Crystal record: Sb2BiPTe2Se4 (Cm)

Sb2BiPTe2Se4 was derived from SbAsTe3 (C2/m; itself a constructed crystal) by replacing 66.7% of the Te by Se in an ordered pattern, then replacing As by Bi, then replacing 50% of the Bi by P in an ordered pattern.

We optimised the atoms and lattice with plane-wave r2SCAN+D3(BJ) in our DFT code, keeping the symmetry. We then ran G0W0@r2SCAN (VASP) on the result. For comparison we relaxed it with rVV10 (our DFT code).

Computing times, on virtual CPUs of a shared Intel Xeon server
Method | k-points | One run
r2SCAN+D3(BJ) (our DFT code) | 8×8×3 | 3.5 min on 2 CPUs
rVV10 (our DFT code) | 8×8×3 | 4.5 min on 1 CPU
SCAN+rVV10 (VASP) | 8×8×3 | not given
r2SCAN+rVV10 (VASP) | 8×8×3 | not given
RS-DDH (VASP) | 5×5×2 | not given
HSE06+D3(BJ) (VASP) | 4×4×2 | not given
G0W0@r2SCAN (VASP) | 4×4×2 | not given
One run is the wall time to compute the 10-atom cell from scratch, at fixed geometry with those k-points, plus any analysis of its bands, orbitals and charges, which differs between methods. One run of RS-DDH (VASP) leaves out the run for its permittivity. Semilocal runs correct the energies, forces and stresses of HSE06+D3(BJ) (VASP) for a coarse k-mesh, and a single run's time leaves them out.

The G0W0@r2SCAN k-mesh misses a band edge, which was reached by a step of 0.16 eV along the r2SCAN+D3(BJ) bands. Spin-orbit coupling is left out of the properties listed below, though the crystal holds Bi, Sb and Te. The formation energy's elemental references include orthorhombic P.

The crystal is monoclinic (Cm). Its primitive cell in extended XYZ format, in Å:
10
Lattice="7.116 -2.0189 0.2012 7.116 2.0189 0.2012 -1.5075 0 10.0163" pbc="T T T"
P 4.547 0 5.799
Bi 8.064 0 4.793
Sb 2.52 0 1.585
Sb 9.979 0 9.039
Se -0.025 0 2.915
Se 2.403 0 6.522
Se 10.524 0 3.61
Se 7.452 0 9.853
Te 12.755 0 7.358
Te 5.404 0 0.618

Band gap (eV): r2SCAN+D3(BJ) gives 0.49, G0W0@r2SCAN gives 0.71, rVV10 gives 0.27
Formation energy (eV/atom): r2SCAN+D3(BJ) gives −0.174, rVV10 gives −0.150
Volume per atom (Å³): r2SCAN+D3(BJ) gives 28.90, rVV10 gives 29.94
Harmonic-mean electron mass (m_e): r2SCAN+D3(BJ) gives 0.274

In r2SCAN+D3(BJ) the gap is indirect; the valence edge is mainly Se p and Te p.

At 0 K, r2SCAN+D3(BJ) finds no imaginary vibration at the zone centre.